Relaxed structures from a DFT study of NbN (Fm-3m); in tension along [111]

They can include metastable forms, forms that only their symmetry keeps from distorting, and reference structures, such as a clean host or a free molecule. Many lattices were held, and may come from another functional.

The crystal (NbN), relaxed in r2SCAN with its tensile strain held at 1% and its other strains free:
{"group": "R-3m", "cell": {"a": 3.107, "c": 7.717}, "sites": [["N", "3b", 0, 0, 0.5], ["Nb", "3a", 0, 0, 0]]}

The crystal (NbN), relaxed in r2SCAN with its tensile strain held at 2.5% and its other strains free:
{"group": "R-3m", "cell": {"a": 3.088, "c": 7.831}, "sites": [["N", "3b", 0, 0, 0.5], ["Nb", "3a", 0, 0, 0]]}

The crystal (NbN), relaxed in r2SCAN with its tensile strain held at 5% and its other strains free:
{"group": "R-3m", "cell": {"a": 3.06, "c": 8.022}, "sites": [["N", "3b", 0, 0, 0.5], ["Nb", "3a", 0, 0, 0]]}

The crystal (NbN), relaxed in r2SCAN with its tensile strain held at 7.5% and its other strains free:
{"group": "R-3m", "cell": {"a": 3.033, "c": 8.213}, "sites": [["N", "3b", 0, 0, 0.5], ["Nb", "3a", 0, 0, 0]]}

The crystal (NbN), relaxed in r2SCAN with its tensile strain held at 10% and its other strains free:
{"group": "R-3m", "cell": {"a": 3.005, "c": 8.404}, "sites": [["N", "3b", 0, 0, 0.5], ["Nb", "3a", 0, 0, 0]]}

The crystal (NbN), relaxed in r2SCAN with its tensile strain held at 12.5% and its other strains free:
{"group": "R-3m", "cell": {"a": 2.975, "c": 8.595}, "sites": [["N", "3b", 0, 0, 0.5], ["Nb", "3a", 0, 0, 0]]}

The crystal (NbN), relaxed in r2SCAN with its tensile strain held at 15% and its other strains free:
{"group": "R-3m", "cell": {"a": 2.952, "c": 8.786}, "sites": [["N", "3b", 0, 0, 0.5], ["Nb", "3a", 0, 0, 0]]}

The crystal (NbN), relaxed in r2SCAN with its tensile strain held at 17.5% and its other strains free:
{"group": "R-3m", "cell": {"a": 2.933, "c": 8.977}, "sites": [["N", "3b", 0, 0, 0.5], ["Nb", "3a", 0, 0, 0]]}

The crystal (NbN), relaxed in r2SCAN with its tensile strain held at 20% and its other strains free:
{"group": "R-3m", "cell": {"a": 2.917, "c": 9.168}, "sites": [["N", "3b", 0, 0, 0.5], ["Nb", "3a", 0, 0, 0]]}

The crystal (NbN), relaxed in r2SCAN with its tensile strain held at 22.5% and its other strains free:
{"group": "R-3m", "cell": {"a": 2.904, "c": 9.359}, "sites": [["N", "3b", 0, 0, 0.5], ["Nb", "3a", 0, 0, 0]]}

The crystal (NbN), relaxed in r2SCAN with its tensile strain held at 25% and its other strains free:
{"group": "R-3m", "cell": {"a": 2.893, "c": 9.55}, "sites": [["N", "3b", 0, 0, 0.5], ["Nb", "3a", 0, 0, 0]]}

The crystal (NbN), relaxed in r2SCAN with its tensile strain held at 27.5% and its other strains free:
{"group": "R-3m", "cell": {"a": 2.884, "c": 9.741}, "sites": [["N", "3b", 0, 0, 0.5], ["Nb", "3a", 0, 0, 0]]}

The crystal (NbN), relaxed in r2SCAN with its tensile strain held at 30% and its other strains free:
{"group": "R-3m", "cell": {"a": 2.875, "c": 9.932}, "sites": [["N", "3b", 0, 0, 0.5], ["Nb", "3a", 0, 0, 0]]}

The crystal (NbN), relaxed in r2SCAN with its tensile strain held at 32.5% and its other strains free:
{"group": "R-3m", "cell": {"a": 2.866, "c": 10.124}, "sites": [["N", "3b", 0, 0, 0.5], ["Nb", "3a", 0, 0, 0]]}

The crystal (NbN), relaxed in r2SCAN with its tensile strain held at 35% and its other strains free:
{"group": "R-3m", "cell": {"a": 2.861, "c": 10.315}, "sites": [["N", "3b", 0, 0, 0.5], ["Nb", "3a", 0, 0, 0]]}

The crystal (NbN), relaxed in r2SCAN with its tensile strain held at 37.5% and its other strains free:
{"group": "R-3m", "cell": {"a": 2.858, "c": 10.506}, "sites": [["N", "3b", 0, 0, 0.5], ["Nb", "3a", 0, 0, 0]]}

The crystal (NbN), relaxed in r2SCAN with its tensile strain held at 40% and its other strains free:
{"group": "R-3m", "cell": {"a": 2.854, "c": 10.697}, "sites": [["N", "3b", 0, 0, 0.5], ["Nb", "3a", 0, 0, 0]]}

The crystal (NbN), relaxed in r2SCAN with its tensile strain held at 42.5% and its other strains free:
{"group": "R-3m", "cell": {"a": 2.851, "c": 10.888}, "sites": [["N", "3b", 0, 0, 0.5], ["Nb", "3a", 0, 0, 0]]}

The crystal (NbN), relaxed in r2SCAN with its tensile strain held at 45% and its other strains free:
{"group": "R-3m", "cell": {"a": 2.848, "c": 11.079}, "sites": [["N", "3b", 0, 0, 0.5], ["Nb", "3a", 0, 0, 0]]}

The crystal (NbN), relaxed in r2SCAN with its tensile strain held at 47.5% and its other strains free:
{"group": "R-3m", "cell": {"a": 2.844, "c": 11.27}, "sites": [["N", "3b", 0, 0, 0.5], ["Nb", "3a", 0, 0, 0]]}

The crystal (NbN), relaxed in r2SCAN with its tensile strain held at 50% and its other strains free:
{"group": "R-3m", "cell": {"a": 2.84, "c": 11.461}, "sites": [["N", "3b", 0, 0, 0.5], ["Nb", "3a", 0, 0, 0]]}

The crystal (NbN), relaxed in r2SCAN with its tensile strain held at 55% and its other strains free:
{"group": "R-3m", "cell": {"a": 2.833, "c": 11.843}, "sites": [["N", "3b", 0, 0, 0.5], ["Nb", "3a", 0, 0, 0]]}

The crystal (NbN), relaxed in r2SCAN with its tensile strain held at 57.5% and its other strains free:
{"group": "R-3m", "cell": {"a": 2.831, "c": 12.034}, "sites": [["N", "3b", 0, 0, 0.5], ["Nb", "3a", 0, 0, 0]]}

The crystal (NbN), relaxed in r2SCAN with its tensile strain held at 60% and its other strains free:
{"group": "R-3m", "cell": {"a": 2.827, "c": 12.225}, "sites": [["N", "3b", 0, 0, 0.5], ["Nb", "3a", 0, 0, 0]]}

The crystal (NbN), relaxed in r2SCAN with its tensile strain held at 52.5% and its other strains free:
{"group": "R-3m", "cell": {"a": 2.836, "c": 11.652}, "sites": [["N", "3b", 0, 0, 0.5], ["Nb", "3a", 0, 0, 0]]}

The crystal (NbN), relaxed in PBEsol with its tensile strain held at 1% and its other strains free:
{"group": "R-3m", "cell": {"a": 3.085, "c": 7.663}, "sites": [["N", "3b", 0, 0, 0.5], ["Nb", "3a", 0, 0, 0]]}

The crystal (NbN), relaxed in PBEsol with its tensile strain held at 2.5% and its other strains free:
{"group": "R-3m", "cell": {"a": 3.067, "c": 7.777}, "sites": [["N", "3b", 0, 0, 0.5], ["Nb", "3a", 0, 0, 0]]}

The crystal (NbN), relaxed in PBEsol with its tensile strain held at 5% and its other strains free:
{"group": "R-3m", "cell": {"a": 3.04, "c": 7.967}, "sites": [["N", "3b", 0, 0, 0.5], ["Nb", "3a", 0, 0, 0]]}

The crystal (NbN), relaxed in PBEsol with its tensile strain held at 7.5% and its other strains free:
{"group": "R-3m", "cell": {"a": 3.013, "c": 8.156}, "sites": [["N", "3b", 0, 0, 0.5], ["Nb", "3a", 0, 0, 0]]}

The crystal (NbN), relaxed in PBEsol with its tensile strain held at 10% and its other strains free:
{"group": "R-3m", "cell": {"a": 2.986, "c": 8.346}, "sites": [["N", "3b", 0, 0, 0.5], ["Nb", "3a", 0, 0, 0]]}

The crystal (NbN), relaxed in PBEsol with its tensile strain held at 12.5% and its other strains free:
{"group": "R-3m", "cell": {"a": 2.956, "c": 8.536}, "sites": [["N", "3b", 0, 0, 0.5], ["Nb", "3a", 0, 0, 0]]}

The crystal (NbN), relaxed in PBEsol with its tensile strain held at 15% and its other strains free:
{"group": "R-3m", "cell": {"a": 2.933, "c": 8.726}, "sites": [["N", "3b", 0, 0, 0.5], ["Nb", "3a", 0, 0, 0]]}

The crystal (NbN), relaxed in PBEsol with its tensile strain held at 11.25% and its other strains free:
{"group": "R-3m", "cell": {"a": 2.97, "c": 8.441}, "sites": [["N", "3b", 0, 0, 0.5], ["Nb", "3a", 0, 0, 0]]}

The crystal (NbN), relaxed in PBEsol with its tensile strain held at 17.5% and its other strains free:
{"group": "R-3m", "cell": {"a": 2.913, "c": 8.915}, "sites": [["N", "3b", 0, 0, 0.5], ["Nb", "3a", 0, 0, 0]]}

The crystal (NbN), relaxed in PBEsol with its tensile strain held at 20% and its other strains free:
{"group": "R-3m", "cell": {"a": 2.897, "c": 9.105}, "sites": [["N", "3b", 0, 0, 0.5], ["Nb", "3a", 0, 0, 0]]}

The crystal (NbN), relaxed in PBEsol with its tensile strain held at 22.5% and its other strains free:
{"group": "R-3m", "cell": {"a": 2.883, "c": 9.295}, "sites": [["N", "3b", 0, 0, 0.5], ["Nb", "3a", 0, 0, 0]]}

The crystal (NbN), relaxed in PBEsol with its tensile strain held at 25% and its other strains free:
{"group": "R-3m", "cell": {"a": 2.871, "c": 9.484}, "sites": [["N", "3b", 0, 0, 0.5], ["Nb", "3a", 0, 0, 0]]}

The crystal (NbN), relaxed in PBEsol with its tensile strain held at 27.5% and its other strains free:
{"group": "R-3m", "cell": {"a": 2.862, "c": 9.674}, "sites": [["N", "3b", 0, 0, 0.5], ["Nb", "3a", 0, 0, 0]]}

The crystal (NbN), relaxed in PBEsol with its tensile strain held at 30% and its other strains free:
{"group": "R-3m", "cell": {"a": 2.851, "c": 9.864}, "sites": [["N", "3b", 0, 0, 0.5], ["Nb", "3a", 0, 0, 0]]}

The crystal (NbN), relaxed in PBEsol with its tensile strain held at 32.5% and its other strains free:
{"group": "R-3m", "cell": {"a": 2.842, "c": 10.053}, "sites": [["N", "3b", 0, 0, 0.5], ["Nb", "3a", 0, 0, 0]]}

The crystal (NbN), relaxed in PBEsol with its tensile strain held at 35% and its other strains free:
{"group": "R-3m", "cell": {"a": 2.836, "c": 10.243}, "sites": [["N", "3b", 0, 0, 0.5], ["Nb", "3a", 0, 0, 0]]}

The crystal (NbN), relaxed in PBEsol with its tensile strain held at 37.5% and its other strains free:
{"group": "R-3m", "cell": {"a": 2.833, "c": 10.433}, "sites": [["N", "3b", 0, 0, 0.5], ["Nb", "3a", 0, 0, 0]]}

The crystal (NbN), relaxed in PBEsol with its tensile strain held at 40% and its other strains free:
{"group": "R-3m", "cell": {"a": 2.829, "c": 10.622}, "sites": [["N", "3b", 0, 0, 0.5], ["Nb", "3a", 0, 0, 0]]}

The crystal (NbN), relaxed in PBEsol with its tensile strain held at 42.5% and its other strains free:
{"group": "R-3m", "cell": {"a": 2.826, "c": 10.812}, "sites": [["N", "3b", 0, 0, 0.5], ["Nb", "3a", 0, 0, 0]]}

The crystal (NbN), relaxed in PBEsol with its tensile strain held at 45% and its other strains free:
{"group": "R-3m", "cell": {"a": 2.823, "c": 11.002}, "sites": [["N", "3b", 0, 0, 0.5], ["Nb", "3a", 0, 0, 0]]}

The crystal (NbN), relaxed in PBEsol with its tensile strain held at 47.5% and its other strains free:
{"group": "R-3m", "cell": {"a": 2.819, "c": 11.191}, "sites": [["N", "3b", 0, 0, 0.5], ["Nb", "3a", 0, 0, 0]]}

The crystal (NbN), relaxed in PBEsol with its tensile strain held at 50% and its other strains free:
{"group": "R-3m", "cell": {"a": 2.815, "c": 11.381}, "sites": [["N", "3b", 0, 0, 0.5], ["Nb", "3a", 0, 0, 0]]}

The crystal (NbN), relaxed in PBEsol with its tensile strain held at 55% and its other strains free:
{"group": "R-3m", "cell": {"a": 2.809, "c": 11.76}, "sites": [["N", "3b", 0, 0, 0.5], ["Nb", "3a", 0, 0, 0]]}

The crystal (NbN), relaxed in PBEsol with its tensile strain held at 57.5% and its other strains free:
{"group": "R-3m", "cell": {"a": 2.804, "c": 11.95}, "sites": [["N", "3b", 0, 0, 0.5], ["Nb", "3a", 0, 0, 0]]}

The crystal (NbN), relaxed in PBEsol with its tensile strain held at 60% and its other strains free:
{"group": "R-3m", "cell": {"a": 2.798, "c": 12.14}, "sites": [["N", "3b", 0, 0, 0.5], ["Nb", "3a", 0, 0, 0]]}

The crystal (NbN), relaxed in PBEsol with its tensile strain held at 52.5% and its other strains free:
{"group": "R-3m", "cell": {"a": 2.812, "c": 11.571}, "sites": [["N", "3b", 0, 0, 0.5], ["Nb", "3a", 0, 0, 0]]}

The crystal (NbN), relaxed in RPBE with its tensile strain held at 1% and its other strains free:
{"group": "R-3m", "cell": {"a": 3.128, "c": 7.771}, "sites": [["N", "3b", 0, 0, 0.5], ["Nb", "3a", 0, 0, 0]]}

The crystal (NbN), relaxed in RPBE with its tensile strain held at 2.5% and its other strains free:
{"group": "R-3m", "cell": {"a": 3.111, "c": 7.886}, "sites": [["N", "3b", 0, 0, 0.5], ["Nb", "3a", 0, 0, 0]]}

The crystal (NbN), relaxed in RPBE with its tensile strain held at 5% and its other strains free:
{"group": "R-3m", "cell": {"a": 3.083, "c": 8.078}, "sites": [["N", "3b", 0, 0, 0.5], ["Nb", "3a", 0, 0, 0]]}

The crystal (NbN), relaxed in RPBE with its tensile strain held at 7.5% and its other strains free:
{"group": "R-3m", "cell": {"a": 3.055, "c": 8.271}, "sites": [["N", "3b", 0, 0, 0.5], ["Nb", "3a", 0, 0, 0]]}

The crystal (NbN), relaxed in RPBE with its tensile strain held at 10% and its other strains free:
{"group": "R-3m", "cell": {"a": 3.029, "c": 8.463}, "sites": [["N", "3b", 0, 0, 0.5], ["Nb", "3a", 0, 0, 0]]}

The crystal (NbN), relaxed in RPBE with its tensile strain held at 12.5% and its other strains free:
{"group": "R-3m", "cell": {"a": 2.999, "c": 8.655}, "sites": [["N", "3b", 0, 0, 0.5], ["Nb", "3a", 0, 0, 0]]}

The crystal (NbN), relaxed in RPBE with its tensile strain held at 15% and its other strains free:
{"group": "R-3m", "cell": {"a": 2.977, "c": 8.848}, "sites": [["N", "3b", 0, 0, 0.5], ["Nb", "3a", 0, 0, 0]]}

The crystal (NbN), relaxed in RPBE with its tensile strain held at 17.5% and its other strains free:
{"group": "R-3m", "cell": {"a": 2.958, "c": 9.04}, "sites": [["N", "3b", 0, 0, 0.5], ["Nb", "3a", 0, 0, 0]]}

The crystal (NbN), relaxed in RPBE with its tensile strain held at 20% and its other strains free:
{"group": "R-3m", "cell": {"a": 2.942, "c": 9.232}, "sites": [["N", "3b", 0, 0, 0.5], ["Nb", "3a", 0, 0, 0]]}

The crystal (NbN), relaxed in RPBE with its tensile strain held at 22.5% and its other strains free:
{"group": "R-3m", "cell": {"a": 2.93, "c": 9.425}, "sites": [["N", "3b", 0, 0, 0.5], ["Nb", "3a", 0, 0, 0]]}

The crystal (NbN), relaxed in RPBE with its tensile strain held at 25% and its other strains free:
{"group": "R-3m", "cell": {"a": 2.919, "c": 9.617}, "sites": [["N", "3b", 0, 0, 0.5], ["Nb", "3a", 0, 0, 0]]}

The crystal (NbN), relaxed in RPBE with its tensile strain held at 27.5% and its other strains free:
{"group": "R-3m", "cell": {"a": 2.91, "c": 9.809}, "sites": [["N", "3b", 0, 0, 0.5], ["Nb", "3a", 0, 0, 0]]}

The crystal (NbN), relaxed in RPBE with its tensile strain held at 30% and its other strains free:
{"group": "R-3m", "cell": {"a": 2.902, "c": 10.002}, "sites": [["N", "3b", 0, 0, 0.5], ["Nb", "3a", 0, 0, 0]]}

The crystal (NbN), relaxed in RPBE with its tensile strain held at 32.5% and its other strains free:
{"group": "R-3m", "cell": {"a": 2.893, "c": 10.194}, "sites": [["N", "3b", 0, 0, 0.5], ["Nb", "3a", 0, 0, 0]]}

The crystal (NbN), relaxed in RPBE with its tensile strain held at 35% and its other strains free:
{"group": "R-3m", "cell": {"a": 2.888, "c": 10.386}, "sites": [["N", "3b", 0, 0, 0.5], ["Nb", "3a", 0, 0, 0]]}

The crystal (NbN), relaxed in RPBE with its tensile strain held at 37.5% and its other strains free:
{"group": "R-3m", "cell": {"a": 2.885, "c": 10.579}, "sites": [["N", "3b", 0, 0, 0.5], ["Nb", "3a", 0, 0, 0]]}

The crystal (NbN), relaxed in RPBE with its tensile strain held at 40% and its other strains free:
{"group": "R-3m", "cell": {"a": 2.883, "c": 10.771}, "sites": [["N", "3b", 0, 0, 0.5], ["Nb", "3a", 0, 0, 0]]}

The crystal (NbN), relaxed in RPBE with its tensile strain held at 42.5% and its other strains free:
{"group": "R-3m", "cell": {"a": 2.88, "c": 10.963}, "sites": [["N", "3b", 0, 0, 0.5], ["Nb", "3a", 0, 0, 0]]}

The crystal (NbN), relaxed in RPBE with its tensile strain held at 45% and its other strains free:
{"group": "R-3m", "cell": {"a": 2.878, "c": 11.156}, "sites": [["N", "3b", 0, 0, 0.5], ["Nb", "3a", 0, 0, 0]]}

The crystal (NbN), relaxed in RPBE with its tensile strain held at 47.5% and its other strains free:
{"group": "R-3m", "cell": {"a": 2.874, "c": 11.348}, "sites": [["N", "3b", 0, 0, 0.5], ["Nb", "3a", 0, 0, 0]]}

The crystal (NbN), relaxed in RPBE with its tensile strain held at 52.5% and its other strains free:
{"group": "R-3m", "cell": {"a": 2.868, "c": 11.733}, "sites": [["N", "3b", 0, 0, 0.5], ["Nb", "3a", 0, 0, 0]]}

The crystal (NbN), relaxed in RPBE with its tensile strain held at 55% and its other strains free:
{"group": "R-3m", "cell": {"a": 2.866, "c": 11.925}, "sites": [["N", "3b", 0, 0, 0.5], ["Nb", "3a", 0, 0, 0]]}

The crystal (NbN), relaxed in RPBE with its tensile strain held at 57.5% and its other strains free:
{"group": "R-3m", "cell": {"a": 2.862, "c": 12.117}, "sites": [["N", "3b", 0, 0, 0.5], ["Nb", "3a", 0, 0, 0]]}

The crystal (NbN), relaxed in RPBE with its tensile strain held at 50% and its other strains free:
{"group": "R-3m", "cell": {"a": 2.871, "c": 11.54}, "sites": [["N", "3b", 0, 0, 0.5], ["Nb", "3a", 0, 0, 0]]}
